Relaxed structures from a DFT study of these cases:
- HfCl4 adsorbed on a full inhibitor layer of p-toluidine (bound by toluidine → C7H8N* + ½ H2; 2.0 per nm²) on bare W(110)
- the reaction HfCl4 → HfCl3* + Cl* at a full inhibitor layer of p-toluidine (bound by toluidine → C7H8N* + ½ H2; 2.0 per nm²) on bare W(110)
- the reaction [C7H7N]H* + HfCl4 → [C7H7N]HfCl3* + HCl at a full inhibitor layer of p-toluidine (bound by toluidine → C7H8N* + ½ H2; 2.0 per nm²) on bare W(110)
- HfCl4 adsorbed on a full inhibitor layer of p-toluidine (bound by toluidine → C7H8N* + ½ H2; 2.0 per nm²), less one molecule per cell, on bare W(110)

They can include metastable forms and reference structures, such as a clean host or a free molecule. Learned potentials proposed many of the starting structures, and made any amorphous part.

A slab (C14Cl4H16HfN2W84), relaxed in r2SCAN+rVV10 with the first 42 atoms held:
121
Lattice="12.9382 0 0 -5.9863 11.47 0 0 0 22.5" pbc="T T F"
W 3.862 0.273 6
W 11.586 0.819 6
W 6.373 1.365 6
W 1.159 1.912 6
W 8.883 2.458 6
W 3.669 3.004 6
W -1.545 3.55 6
W 6.179 4.096 6
W 0.965 4.643 6
W 8.69 5.189 6
W 3.476 5.735 6
W -1.738 6.281 6
W 5.986 6.827 6
W 0.772 7.374 6
W 8.497 7.92 6
W 3.283 8.466 6
W -1.931 9.012 6
W 5.793 9.558 6
W 0.579 10.104 6
W -4.635 10.651 6
W 3.09 11.197 6
W 0 0 8.235
W 7.724 0.546 8.235
W 2.51 1.092 8.235
W 10.235 1.639 8.235
W 5.021 2.185 8.235
W -0.193 2.731 8.235
W 7.531 3.277 8.235
W 2.317 3.823 8.235
W 10.042 4.37 8.235
W 4.828 4.916 8.235
W -0.386 5.462 8.235
W 7.338 6.008 8.235
W 2.124 6.554 8.235
W -3.09 7.101 8.235
W 4.635 7.647 8.235
W -0.579 8.193 8.235
W 7.145 8.739 8.235
W 1.931 9.285 8.235
W -3.283 9.832 8.235
W 4.441 10.378 8.235
W -0.772 10.924 8.235
W 8.507 7.909 10.45
W 3.856 0.286 10.464
W 11.579 0.819 10.517
W 6.378 1.37 10.486
W 1.145 1.885 10.48
W 8.874 2.439 10.503
W 3.654 3.008 10.452
W -1.543 3.538 10.477
W 6.159 4.077 10.472
W 0.954 4.631 10.466
W 8.661 5.174 10.455
W 3.47 5.747 10.472
W -1.743 6.277 10.457
W 5.992 6.833 10.461
W 0.767 7.363 10.465
W 3.28 8.492 10.47
W -1.917 9.016 10.469
W 5.797 9.566 10.483
W 0.602 10.114 10.47
W -4.64 10.623 10.468
W 3.102 11.216 10.482
W 2.528 1.056 12.587
W 2.304 3.811 12.592
W 10.019 4.389 12.61
W 4.771 4.906 12.63
W 7.331 5.99 12.592
W 2.116 6.528 12.618
W -3.104 7.066 12.6
W -0.598 8.176 12.621
W 1.924 9.274 12.594
W -3.263 9.764 12.627
W 7.72 0.547 12.74
W 4.989 2.21 12.715
W -0.147 2.716 12.701
W 7.518 3.309 12.741
W -0.405 5.482 12.693
W 4.614 7.624 12.691
W 7.185 8.713 12.724
W 4.437 10.376 12.732
W -0.778 10.894 12.691
W -5.952 11.442 12.719
W 10.254 1.689 12.79
C 3.988 6.406 14.488
C -1.587 9.779 14.486
C 4.437 0.831 14.69
C 6.203 7.606 14.723
C 6.612 1.973 14.799
H 4.489 5.452 14.793
C 4.75 7.612 14.838
C 4.067 8.882 14.804
H -2.669 9.787 14.782
C 6.211 10.064 14.772
C -0.872 11.015 14.834
C 0.57 10.998 14.815
C 7.344 0.726 14.929
C 5.176 2.061 14.912
H 2.949 6.397 14.874
C 6.953 8.831 14.917
H -1.12 8.862 14.89
C 4.765 10.135 14.916
N 6.92 11.29 14.938
H 3.377 0.839 14.983
N 7.365 3.169 14.964
Hf -1.713 4.062 15.039
H 6.703 6.679 15.024
H 3.02 8.858 15.104
H 1.031 10.058 15.115
Cl 0.523 2.866 15.188
Cl -0.211 6.054 15.222
H 12.361 0.552 15.389
H 6.842 3.929 15.381
H -5.115 11.179 15.381
Cl 10.342 1.787 15.486
H 4.729 2.852 15.502
H 8.249 3.043 15.453
H 7.858 8.808 15.513
H 8.216 0.713 15.568
H 4.353 10.893 15.566
Cl 9.611 5.018 16.554

A slab (C14H16N2W84), relaxed in r2SCAN+rVV10 with the first 42 atoms held:
116
Lattice="12.9382 0 0 -5.9863 11.47 0 0 0 22.5" pbc="T T F"
W 3.862 0.273 6
W 11.586 0.819 6
W 6.373 1.365 6
W 1.159 1.912 6
W 8.883 2.458 6
W 3.669 3.004 6
W -1.545 3.55 6
W 6.179 4.096 6
W 0.965 4.643 6
W 8.69 5.189 6
W 3.476 5.735 6
W -1.738 6.281 6
W 5.986 6.827 6
W 0.772 7.374 6
W 8.497 7.92 6
W 3.283 8.466 6
W -1.931 9.012 6
W 5.793 9.558 6
W 0.579 10.104 6
W -4.635 10.651 6
W 3.09 11.197 6
W 0 0 8.235
W 7.724 0.546 8.235
W 2.51 1.092 8.235
W 10.235 1.639 8.235
W 5.021 2.185 8.235
W -0.193 2.731 8.235
W 7.531 3.277 8.235
W 2.317 3.823 8.235
W 10.042 4.37 8.235
W 4.828 4.916 8.235
W -0.386 5.462 8.235
W 7.338 6.008 8.235
W 2.124 6.554 8.235
W -3.09 7.101 8.235
W 4.635 7.647 8.235
W -0.579 8.193 8.235
W 7.145 8.739 8.235
W 1.931 9.285 8.235
W -3.283 9.832 8.235
W 4.441 10.378 8.235
W -0.772 10.924 8.235
W 3.864 0.285 10.464
W 11.576 0.805 10.487
W 6.372 1.371 10.482
W 1.155 1.891 10.475
W 8.876 2.442 10.487
W 3.66 3.009 10.454
W -1.547 3.547 10.472
W 6.162 4.08 10.479
W 0.961 4.639 10.474
W 8.673 5.176 10.475
W 3.475 5.747 10.478
W -1.739 6.275 10.475
W 5.996 6.834 10.464
W 0.764 7.359 10.476
W 8.506 7.913 10.454
W 3.278 8.483 10.472
W -1.92 9.017 10.478
W 5.798 9.561 10.482
W 0.598 10.108 10.472
W -4.64 10.628 10.479
W 3.09 11.196 10.45
W 2.519 1.081 12.602
W 10.247 1.658 12.63
W -0.209 2.742 12.632
W 2.271 3.792 12.614
W 10.06 4.36 12.632
W 4.761 4.911 12.633
W 7.325 6.01 12.602
W -3.095 7.045 12.613
W 1.92 9.265 12.594
W -3.256 9.769 12.633
W 0.03 0.019 12.718
W 7.747 0.545 12.719
W 4.997 2.215 12.729
W 7.535 3.312 12.718
W -0.392 5.451 12.675
W 2.089 6.514 12.659
W 4.608 7.64 12.697
W -0.598 8.143 12.659
W 7.184 8.731 12.727
W 4.431 10.397 12.718
W -0.768 10.898 12.696
C 3.946 6.465 14.504
C -1.497 9.762 14.503
C 4.54 0.807 14.733
C 6.153 7.672 14.735
C 6.708 1.966 14.77
H 4.441 5.519 14.829
C 4.701 7.683 14.845
C 4.023 8.963 14.786
H -2.564 9.762 14.83
C 6.177 10.131 14.773
C -0.766 10.994 14.845
C 0.683 10.985 14.786
C 7.451 0.725 14.915
C 5.268 2.047 14.918
H 2.896 6.459 14.872
H -1.015 8.828 14.867
C 6.915 8.892 14.919
C 4.734 10.217 14.914
H 3.485 0.812 15.031
N 7.447 3.175 14.95
H 6.646 6.74 15.033
N 6.907 11.346 14.951
H 2.977 8.942 15.089
H 1.148 10.048 15.089
H 12.361 0.624 15.379
H 8.357 3.05 15.377
H 6.917 3.917 15.389
H -5.127 11.222 15.386
H 4.839 2.827 15.537
H 7.81 8.872 15.529
H 8.33 0.72 15.553
H 4.323 10.992 15.554

A slab (C14Cl4H16HfN2W84), relaxed in r2SCAN+rVV10 with the first 42 atoms held:
121
Lattice="12.9382 0 0 -5.9863 11.47 0 0 0 22.5" pbc="T T F"
W 3.862 0.273 6
W 11.586 0.819 6
W 6.373 1.365 6
W 1.159 1.912 6
W 8.883 2.458 6
W 3.669 3.004 6
W -1.545 3.55 6
W 6.179 4.096 6
W 0.965 4.643 6
W 8.69 5.189 6
W 3.476 5.735 6
W -1.738 6.281 6
W 5.986 6.827 6
W 0.772 7.374 6
W 8.497 7.92 6
W 3.283 8.466 6
W -1.931 9.012 6
W 5.793 9.558 6
W 0.579 10.104 6
W -4.635 10.651 6
W 3.09 11.197 6
W 0 0 8.235
W 7.724 0.546 8.235
W 2.51 1.092 8.235
W 10.235 1.639 8.235
W 5.021 2.185 8.235
W -0.193 2.731 8.235
W 7.531 3.277 8.235
W 2.317 3.823 8.235
W 10.042 4.37 8.235
W 4.828 4.916 8.235
W -0.386 5.462 8.235
W 7.338 6.008 8.235
W 2.124 6.554 8.235
W -3.09 7.101 8.235
W 4.635 7.647 8.235
W -0.579 8.193 8.235
W 7.145 8.739 8.235
W 1.931 9.285 8.235
W -3.283 9.832 8.235
W 4.441 10.378 8.235
W -0.772 10.924 8.235
W 3.856 0.287 10.465
W 11.58 0.82 10.51
W 6.376 1.372 10.484
W 1.146 1.887 10.482
W 8.876 2.437 10.499
W 3.655 3.009 10.456
W -1.542 3.545 10.473
W 6.159 4.078 10.476
W 0.955 4.63 10.469
W 8.662 5.174 10.458
W 3.47 5.746 10.477
W -1.743 6.278 10.459
W 5.993 6.832 10.463
W 0.767 7.363 10.466
W 8.507 7.908 10.454
W 3.28 8.489 10.469
W -1.919 9.017 10.473
W 5.799 9.564 10.481
W 0.599 10.113 10.469
W -4.639 10.623 10.471
W 3.096 11.206 10.467
W 2.528 1.057 12.587
W 2.301 3.809 12.601
W 10.028 4.377 12.623
W 4.774 4.911 12.636
W 7.331 5.991 12.594
W 2.115 6.53 12.622
W -3.106 7.062 12.606
W -0.598 8.18 12.623
W 1.924 9.275 12.594
W -3.262 9.77 12.631
W 7.728 0.549 12.724
W 10.255 1.69 12.719
W 4.993 2.21 12.718
W -0.161 2.715 12.709
W 7.529 3.308 12.746
W -0.408 5.481 12.696
W 4.617 7.632 12.692
W 7.182 8.718 12.726
W 4.435 10.389 12.718
W -0.776 10.902 12.694
W -5.958 11.451 12.721
C 3.968 6.442 14.5
C -1.543 9.775 14.498
C 4.491 0.823 14.717
C 6.176 7.651 14.745
C 6.665 1.967 14.81
H 4.468 5.496 14.82
C 4.723 7.657 14.841
C 4.038 8.93 14.79
H -2.616 9.782 14.812
C 6.182 10.11 14.78
C -0.817 11.008 14.839
C 0.628 10.992 14.801
C 7.399 0.724 14.925
C 5.228 2.055 14.918
H 2.925 6.435 14.875
H -1.07 8.853 14.887
C 6.926 8.876 14.922
C 4.738 10.182 14.911
N 6.89 11.334 14.943
H 3.435 0.829 15.018
N 7.416 3.162 14.973
Hf -1.702 4.037 15.075
H 6.674 6.726 15.054
H 2.99 8.903 15.087
H 1.089 10.051 15.099
Cl 0.59 2.891 15.153
Cl -0.186 6.034 15.203
H 12.321 0.601 15.378
H 8.311 3.026 15.439
H 6.905 3.92 15.407
H -5.153 11.23 15.402
H 8.298 0.715 15.529
H 4.786 2.847 15.511
H 7.829 8.858 15.521
H 4.318 10.969 15.524
Cl 10.425 1.913 16.036
Cl 9.607 5.234 16.402
